Relaxed structures from a DFT study of F at the Σ3 (111)[1-10] symmetric tilt grain boundary in bcc Mo

They can include metastable forms and reference structures, such as a clean host or a free molecule. Learned potentials proposed many of the starting structures, and made any amorphous part.

A periodic cell (1 F and 120 Mo atoms), relaxed in r2SCAN with the first 20 atoms held:
121
Lattice="8.9117 0 0 4.4559 7.7178 0 0 0 27.8113" pbc="T T T"
Mo 3.343 1.931 0.007
Mo 7.799 1.931 0.007
Mo 5.571 5.79 0.007
Mo 10.027 5.79 0.007
Mo 1.059 0.777 1.217
Mo 5.514 0.777 1.217
Mo 3.287 4.636 1.217
Mo 7.742 4.636 1.217
Mo 5.517 3.34 1.918
Mo 9.973 3.34 1.918
Mo 7.745 7.199 1.918
Mo 12.201 7.199 1.918
Mo 5.622 3.091 25.906
Mo 10.078 3.091 25.906
Mo 7.85 6.95 25.906
Mo 12.306 6.95 25.906
Mo 1.17 0.511 26.603
Mo 5.626 0.511 26.603
Mo 3.398 4.37 26.603
Mo 7.854 4.37 26.603
Mo 3.286 2.056 2.85
Mo 7.741 2.056 2.849
Mo 5.514 5.915 2.85
Mo 9.97 5.915 2.849
Mo 1.062 0.757 3.781
Mo 5.518 0.758 3.783
Mo 3.29 4.616 3.783
Mo 7.747 4.616 3.783
Mo 5.516 3.332 4.664
Mo 9.972 3.333 4.663
Mo 7.745 7.19 4.664
Mo 12.199 7.19 4.663
Mo 3.288 2.038 5.566
Mo 7.744 2.038 5.566
Mo 5.516 5.898 5.566
Mo 9.972 5.897 5.566
Mo 1.062 0.748 6.482
Mo 5.517 0.747 6.486
Mo 3.289 4.604 6.484
Mo 7.745 4.604 6.484
Mo 5.517 3.316 7.389
Mo 9.974 3.317 7.39
Mo 7.748 7.175 7.388
Mo 12.2 7.175 7.388
Mo 3.291 2.024 8.305
Mo 7.746 2.024 8.306
Mo 5.518 5.88 8.301
Mo 9.974 5.881 8.302
Mo 1.063 0.728 9.197
Mo 5.518 0.733 9.212
Mo 3.289 4.591 9.212
Mo 7.747 4.591 9.211
Mo 5.523 3.296 10.095
Mo 9.977 3.288 10.099
Mo 7.757 7.153 10.085
Mo 12.197 7.153 10.086
Mo 3.292 2.015 11.029
Mo 7.747 2.014 11.028
Mo 5.518 5.868 11.018
Mo 9.978 5.867 11.026
Mo 1.057 0.629 11.863
Mo 5.525 0.716 11.938
Mo 7.762 4.572 11.948
Mo 3.291 4.572 11.951
Mo 5.523 3.291 12.685
Mo 9.974 3.345 12.675
Mo 7.777 7.121 12.669
Mo 12.191 7.13 12.681
F 1.182 1.467 13.921
Mo 3.478 1.947 13.918
Mo 7.673 1.962 13.904
Mo 5.572 5.824 13.91
Mo 10.029 5.801 13.917
Mo 5.617 3.148 15.129
Mo 7.856 6.984 15.132
Mo 12.287 6.988 15.141
Mo 10.077 3.242 15.187
Mo 5.614 0.573 15.873
Mo 3.385 4.437 15.88
Mo 7.847 4.434 15.878
Mo 1.163 0.493 15.952
Mo 3.395 1.852 16.794
Mo 7.848 1.855 16.788
Mo 5.621 5.709 16.803
Mo 10.075 5.725 16.808
Mo 5.619 3.131 17.73
Mo 10.076 3.128 17.729
Mo 7.852 6.992 17.734
Mo 12.298 6.994 17.734
Mo 1.166 0.55 18.624
Mo 5.623 0.558 18.611
Mo 3.396 4.413 18.612
Mo 7.85 4.412 18.612
Mo 3.393 1.836 19.519
Mo 7.851 1.836 19.519
Mo 5.623 5.693 19.523
Mo 10.079 5.694 19.521
Mo 5.623 3.118 20.434
Mo 10.079 3.119 20.436
Mo 7.853 6.976 20.433
Mo 12.305 6.976 20.433
Mo 1.168 0.538 21.341
Mo 5.624 0.538 21.336
Mo 3.396 4.395 21.339
Mo 7.851 4.396 21.339
Mo 3.397 1.815 22.255
Mo 7.852 1.815 22.255
Mo 5.625 5.675 22.255
Mo 10.081 5.676 22.257
Mo 5.625 3.097 23.159
Mo 10.081 3.099 23.16
Mo 7.854 6.956 23.16
Mo 12.308 6.956 23.159
Mo 1.167 0.529 24.04
Mo 5.623 0.529 24.04
Mo 3.395 4.388 24.04
Mo 7.852 4.387 24.04
Mo 3.399 1.8 24.973
Mo 7.854 1.8 24.973
Mo 5.626 5.659 24.973
Mo 10.082 5.659 24.974

A slab (1 F and 120 Mo atoms), relaxed in r2SCAN with the first 20 atoms held:
121
Lattice="8.9117 0 0 4.4559 7.7178 0 0 0 39.11" pbc="T T F"
Mo 5.629 3.098 18.113
Mo 10.085 3.098 18.113
Mo 7.857 6.957 18.113
Mo 12.313 6.957 18.113
Mo 1.177 0.522 18.783
Mo 5.633 0.522 18.783
Mo 3.405 4.381 18.783
Mo 7.861 4.381 18.783
Mo 3.335 1.945 20.019
Mo 7.791 1.945 20.019
Mo 5.563 5.804 20.019
Mo 10.019 5.804 20.019
Mo 1.04 0.786 21.205
Mo 5.496 0.786 21.205
Mo 3.268 4.644 21.205
Mo 7.724 4.644 21.205
Mo 5.498 3.351 21.928
Mo 9.954 3.351 21.928
Mo 7.726 7.21 21.928
Mo 12.182 7.21 21.928
Mo 3.405 1.804 6.501
Mo 7.861 1.804 6.501
Mo 5.633 5.663 6.501
Mo 10.089 5.663 6.501
Mo 5.633 3.094 7.222
Mo 10.089 3.094 7.222
Mo 7.861 6.953 7.222
Mo 12.317 6.953 7.222
Mo 1.177 0.52 7.931
Mo 5.633 0.52 7.931
Mo 3.405 4.379 7.931
Mo 7.861 4.379 7.931
Mo 3.405 1.808 8.952
Mo 7.861 1.808 8.952
Mo 5.633 5.667 8.952
Mo 10.089 5.667 8.952
Mo 5.633 3.093 9.841
Mo 10.089 3.093 9.841
Mo 7.861 6.952 9.841
Mo 12.317 6.952 9.841
Mo 1.178 0.522 10.788
Mo 5.633 0.522 10.788
Mo 3.405 4.381 10.788
Mo 7.861 4.381 10.788
Mo 3.405 1.809 11.691
Mo 7.861 1.809 11.69
Mo 5.633 5.668 11.691
Mo 10.089 5.668 11.691
Mo 5.634 3.092 12.614
Mo 10.09 3.092 12.614
Mo 7.862 6.951 12.614
Mo 12.318 6.951 12.614
Mo 1.178 0.519 13.509
Mo 5.634 0.519 13.509
Mo 3.406 4.378 13.51
Mo 7.862 4.378 13.509
Mo 3.407 1.803 14.419
Mo 7.862 1.803 14.419
Mo 5.635 5.662 14.419
Mo 10.09 5.662 14.419
Mo 5.635 3.091 15.32
Mo 10.091 3.091 15.32
Mo 7.863 6.95 15.319
Mo 12.319 6.95 15.32
Mo 1.176 0.526 16.22
Mo 5.632 0.526 16.22
Mo 3.404 4.384 16.219
Mo 7.859 4.384 16.22
Mo 3.407 1.803 17.153
Mo 7.863 1.802 17.153
Mo 5.635 5.661 17.154
Mo 10.091 5.661 17.153
Mo 3.267 2.075 22.858
Mo 7.723 2.073 22.862
Mo 5.493 5.93 22.858
Mo 9.953 5.93 22.858
Mo 1.044 0.782 23.798
Mo 5.501 0.782 23.798
Mo 3.272 4.64 23.8
Mo 7.728 4.639 23.799
Mo 5.497 3.357 24.679
Mo 9.953 3.357 24.679
Mo 7.725 7.216 24.668
Mo 12.181 7.216 24.679
Mo 3.271 2.066 25.588
Mo 7.726 2.069 25.585
Mo 5.502 5.931 25.588
Mo 9.95 5.931 25.588
Mo 1.046 0.78 26.491
Mo 5.499 0.78 26.491
Mo 3.272 4.64 26.485
Mo 7.728 4.642 26.491
Mo 5.502 3.355 27.41
Mo 9.956 3.355 27.41
Mo 7.729 7.214 27.426
Mo 12.185 7.215 27.41
Mo 3.274 2.084 28.317
Mo 7.729 2.069 28.329
Mo 5.488 5.92 28.317
Mo 9.971 5.92 28.317
Mo 1.05 0.779 29.258
Mo 5.499 0.778 29.257
Mo 3.275 4.639 29.259
Mo 7.73 4.643 29.258
Mo 7.731 7.212 30.062
Mo 5.509 3.349 30.157
Mo 9.953 3.349 30.157
Mo 12.187 7.22 30.157
Mo 3.276 2.029 31.143
Mo 7.732 2.065 31.137
Mo 5.533 5.941 31.141
Mo 9.93 5.941 31.141
Mo 1.072 0.765 31.883
Mo 5.479 0.764 31.882
Mo 3.276 4.64 31.86
Mo 7.732 4.668 31.882
Mo 5.497 3.351 32.598
Mo 9.968 3.351 32.598
Mo 12.188 7.199 32.6
Mo 7.733 7.208 32.765
F 7.732 7.212 34.644

A slab (1 F and 120 Mo atoms), relaxed in r2SCAN with the first 20 atoms held:
121
Lattice="8.9117 0 0 4.4559 7.7178 0 0 0 39.11" pbc="T T F"
Mo 5.629 3.098 18.113
Mo 10.085 3.098 18.113
Mo 7.857 6.957 18.113
Mo 12.313 6.957 18.113
Mo 1.177 0.522 18.783
Mo 5.633 0.522 18.783
Mo 3.405 4.381 18.783
Mo 7.861 4.381 18.783
Mo 3.335 1.945 20.019
Mo 7.791 1.945 20.019
Mo 5.563 5.804 20.019
Mo 10.019 5.804 20.019
Mo 1.04 0.786 21.205
Mo 5.496 0.786 21.205
Mo 3.268 4.644 21.205
Mo 7.724 4.644 21.205
Mo 5.498 3.351 21.928
Mo 9.954 3.351 21.928
Mo 7.726 7.21 21.928
Mo 12.182 7.21 21.928
F 7.862 0.141 5.17
Mo 3.406 1.796 6.507
Mo 7.862 1.795 6.452
Mo 5.708 5.615 6.489
Mo 10.017 5.616 6.489
Mo 12.318 6.952 7.143
Mo 5.654 3.071 7.227
Mo 10.07 3.071 7.227
Mo 7.862 6.973 7.24
Mo 3.406 4.402 7.948
Mo 1.168 0.506 7.994
Mo 5.644 0.506 7.994
Mo 7.862 4.387 7.957
Mo 3.406 1.817 8.946
Mo 7.862 1.784 8.948
Mo 5.617 5.664 8.938
Mo 10.107 5.664 8.938
Mo 5.639 3.089 9.847
Mo 10.085 3.089 9.847
Mo 7.862 6.945 9.859
Mo 12.318 6.933 9.865
Mo 1.18 0.516 10.787
Mo 5.633 0.516 10.786
Mo 3.406 4.376 10.787
Mo 7.862 4.377 10.787
Mo 3.406 1.805 11.694
Mo 7.862 1.807 11.692
Mo 5.636 5.659 11.695
Mo 10.088 5.659 11.695
Mo 5.635 3.088 12.614
Mo 10.089 3.088 12.614
Mo 7.862 6.948 12.616
Mo 12.318 6.949 12.601
Mo 1.177 0.515 13.515
Mo 5.636 0.515 13.515
Mo 3.407 4.374 13.516
Mo 7.863 4.373 13.514
Mo 3.407 1.8 14.422
Mo 7.863 1.799 14.421
Mo 5.633 5.66 14.419
Mo 10.093 5.659 14.419
Mo 5.635 3.089 15.324
Mo 10.091 3.089 15.325
Mo 7.863 6.947 15.324
Mo 12.319 6.946 15.329
Mo 1.177 0.524 16.219
Mo 5.631 0.524 16.219
Mo 3.404 4.382 16.22
Mo 7.86 4.383 16.218
Mo 3.407 1.801 17.155
Mo 7.863 1.801 17.157
Mo 5.636 5.66 17.158
Mo 10.09 5.66 17.158
Mo 3.266 2.073 22.866
Mo 7.722 2.073 22.866
Mo 5.494 5.932 22.865
Mo 9.95 5.932 22.865
Mo 1.042 0.781 23.8
Mo 5.498 0.781 23.8
Mo 3.27 4.64 23.8
Mo 7.726 4.64 23.8
Mo 5.494 3.358 24.684
Mo 9.95 3.358 24.684
Mo 7.722 7.217 24.684
Mo 12.178 7.217 24.684
Mo 3.266 2.069 25.587
Mo 7.722 2.07 25.587
Mo 5.494 5.928 25.587
Mo 9.95 5.928 25.587
Mo 1.039 0.782 26.494
Mo 5.495 0.782 26.494
Mo 3.267 4.641 26.494
Mo 7.723 4.641 26.494
Mo 5.495 3.356 27.411
Mo 9.951 3.356 27.411
Mo 7.723 7.215 27.411
Mo 12.179 7.215 27.411
Mo 3.267 2.07 28.324
Mo 7.723 2.07 28.325
Mo 5.495 5.929 28.324
Mo 9.951 5.929 28.324
Mo 1.039 0.78 29.259
Mo 5.495 0.78 29.259
Mo 3.267 4.639 29.259
Mo 7.723 4.639 29.259
Mo 5.495 3.353 30.152
Mo 9.951 3.353 30.152
Mo 7.723 7.212 30.152
Mo 12.179 7.212 30.152
Mo 3.268 2.064 31.158
Mo 7.723 2.064 31.158
Mo 5.496 5.923 31.158
Mo 9.951 5.923 31.158
Mo 1.039 0.78 31.882
Mo 5.495 0.78 31.882
Mo 3.267 4.639 31.882
Mo 7.723 4.639 31.882
Mo 5.495 3.347 32.606
Mo 9.951 3.347 32.606
Mo 7.723 7.206 32.606
Mo 12.179 7.206 32.606

A slab (1 F and 119 Mo atoms), relaxed in r2SCAN with the first 20 atoms held:
120
Lattice="8.9117 0 0 4.4559 7.7178 0 0 0 39.11" pbc="T T F"
Mo 5.629 3.098 18.113
Mo 10.085 3.098 18.113
Mo 7.857 6.957 18.113
Mo 12.313 6.957 18.113
Mo 1.177 0.522 18.783
Mo 5.633 0.522 18.783
Mo 3.405 4.381 18.783
Mo 7.861 4.381 18.783
Mo 3.335 1.945 20.019
Mo 7.791 1.945 20.019
Mo 5.563 5.804 20.019
Mo 10.019 5.804 20.019
Mo 1.04 0.786 21.205
Mo 5.496 0.786 21.205
Mo 3.268 4.644 21.205
Mo 7.724 4.644 21.205
Mo 5.498 3.351 21.928
Mo 9.954 3.351 21.928
Mo 7.726 7.21 21.928
Mo 12.182 7.21 21.928
Mo 3.407 1.797 6.501
Mo 7.863 1.797 6.501
Mo 5.635 5.656 6.501
Mo 10.091 5.656 6.501
Mo 5.635 3.088 7.221
Mo 10.091 3.088 7.221
Mo 7.863 6.947 7.221
Mo 12.319 6.947 7.221
Mo 1.179 0.514 7.931
Mo 5.635 0.514 7.931
Mo 3.407 4.373 7.931
Mo 7.863 4.373 7.931
Mo 3.408 1.802 8.952
Mo 7.863 1.802 8.952
Mo 5.635 5.661 8.952
Mo 10.091 5.661 8.952
Mo 5.635 3.088 9.84
Mo 10.091 3.088 9.84
Mo 7.863 6.947 9.84
Mo 12.319 6.947 9.84
Mo 1.179 0.517 10.787
Mo 5.635 0.517 10.788
Mo 3.407 4.376 10.788
Mo 7.863 4.376 10.787
Mo 3.407 1.804 11.689
Mo 7.863 1.804 11.689
Mo 5.635 5.663 11.689
Mo 10.091 5.663 11.689
Mo 5.635 3.088 12.614
Mo 10.091 3.088 12.614
Mo 7.863 6.947 12.614
Mo 12.319 6.947 12.614
Mo 1.18 0.515 13.509
Mo 5.636 0.515 13.508
Mo 3.407 4.374 13.508
Mo 7.864 4.374 13.508
Mo 3.408 1.8 14.42
Mo 7.864 1.8 14.419
Mo 5.635 5.659 14.419
Mo 10.092 5.659 14.42
Mo 5.636 3.089 15.319
Mo 10.092 3.089 15.319
Mo 7.864 6.947 15.319
Mo 12.32 6.947 15.319
Mo 1.177 0.523 16.22
Mo 5.632 0.524 16.221
Mo 3.405 4.383 16.221
Mo 7.86 4.383 16.221
Mo 3.408 1.801 17.152
Mo 7.863 1.802 17.152
Mo 5.636 5.66 17.152
Mo 10.091 5.66 17.151
Mo 3.264 2.073 22.867
Mo 7.723 2.074 22.87
Mo 5.493 5.935 22.869
Mo 9.948 5.933 22.871
Mo 1.041 0.783 23.8
Mo 5.497 0.779 23.796
Mo 3.267 4.641 23.791
Mo 7.727 4.642 23.796
Mo 5.491 3.36 24.679
Mo 9.951 3.357 24.688
Mo 7.718 7.22 24.685
Mo 12.179 7.218 24.687
Mo 3.275 2.079 25.586
Mo 7.709 2.077 25.585
Mo 5.49 5.919 25.586
Mo 9.951 5.929 25.586
Mo 1.036 0.784 26.506
Mo 5.492 0.785 26.5
Mo 3.265 4.646 26.511
Mo 7.721 4.645 26.499
Mo 9.943 3.355 27.402
Mo 7.721 7.219 27.401
Mo 12.175 7.224 27.402
Mo 5.498 3.352 27.45
Mo 3.276 2.081 28.34
Mo 7.707 2.082 28.342
Mo 5.492 5.915 28.339
Mo 9.95 5.928 28.34
Mo 1.03 0.788 29.232
Mo 3.253 4.636 29.234
Mo 5.491 0.773 29.273
Mo 7.731 4.656 29.261
Mo 9.962 3.333 30.17
Mo 7.692 7.243 30.156
Mo 12.198 7.21 30.157
Mo 5.46 3.367 30.291
Mo 5.478 5.914 31.036
Mo 3.277 2.11 31.074
Mo 7.699 2.095 31.06
Mo 9.967 5.919 31.07
Mo 5.52 0.722 31.836
Mo 7.757 4.689 31.82
Mo 1.001 0.784 31.865
Mo 3.206 4.662 31.935
Mo 9.879 3.265 32.624
Mo 7.676 7.23 32.59
Mo 12.212 7.228 32.647
F 3.285 5.531 33.883
